Relaxed structures from a DFT study of gaseous Cp; name: cyclopentadienyl radical

They can include metastable forms and fragments. An ion may have rearranged or come apart. Learned potentials proposed many of the starting structures.

The neutral form of the molecule with SMILES [CH]1C=CC=C1 (5 C and 5 H atoms, doublet), relaxed in ωB97X-D3(BJ):
10
pbc="F F F"
C 0.163 -1.16 0.252
C -1.03 -0.634 -0.157
C -0.829 0.767 -0.355
C 0.54 1.091 -0.054
C 1.157 -0.065 0.315
H 0.367 -2.195 0.492
H -1.958 -1.166 -0.306
H -1.584 1.473 -0.68
H 0.982 2.074 -0.116
H 2.191 -0.185 0.608

The cation of the molecule with SMILES [CH]1C=CC=C1 (5 C and 5 H atoms, charge +1, triplet), relaxed in ωB97X-D3(BJ):
10
pbc="F F F"
C 0.202 -1.164 0.248
C -1.033 -0.601 -0.167
C -0.84 0.793 -0.351
C 0.514 1.091 -0.05
C 1.158 -0.118 0.32
H 0.382 -2.208 0.47
H -1.96 -1.14 -0.317
H -1.593 1.503 -0.666
H 0.975 2.069 -0.095
H 2.196 -0.224 0.607

The anion of the molecule with SMILES [CH]1C=CC=C1 (5 C and 5 H atoms, charge -1, singlet), relaxed in ωB97X-D3(BJ):
10
pbc="F F F"
C 0.204 -1.153 0.265
C -1.024 -0.605 -0.161
C -0.837 0.779 -0.364
C 0.507 1.086 -0.064
C 1.15 -0.108 0.325
H 0.389 -2.196 0.505
H -1.951 -1.152 -0.307
H -1.595 1.484 -0.694
H 0.966 2.069 -0.123
H 2.192 -0.205 0.618

The neutral form of the molecule with SMILES [C]1C=CC=C1 (5 C and 4 H atoms, triplet), relaxed in ωB97X-D3(BJ):
9
pbc="F F F"
C 0.336 -1.304 0.362
C -0.986 -0.895 0.027
C -0.872 0.437 -0.259
C 0.541 0.846 -0.097
C 1.279 -0.239 0.287
H -1.875 -1.507 0.007
H -1.673 1.1 -0.557
H 0.913 1.849 -0.261
H 2.337 -0.287 0.491

The cation of the molecule with SMILES [C]1C=CC=C1 (5 C and 4 H atoms, charge +1, quartet), relaxed in ωB97X-D3(BJ):
9
pbc="F F F"
C 0.287 -1.205 0.693
C -1.016 -0.736 0.434
C -0.84 0.487 -0.275
C 0.55 0.731 -0.426
C 1.271 -0.336 0.182
H -1.953 -1.201 0.713
H -1.638 1.124 -0.637
H 0.992 1.586 -0.923
H 2.346 -0.449 0.24

The anion of the molecule with SMILES [C]1C=CC=C1 (5 C and 4 H atoms, charge -1, doublet), relaxed in ωB97X-D3(BJ):
9
pbc="F F F"
C 0.223 1.38 0.196
C -1.021 0.829 -0.12
C -0.793 -0.57 -0.228
C 0.567 -0.826 0.026
C 1.221 0.407 0.299
H -1.963 1.347 -0.259
H -1.548 -1.315 -0.464
H 1.045 -1.802 0.015
H 2.269 0.549 0.536
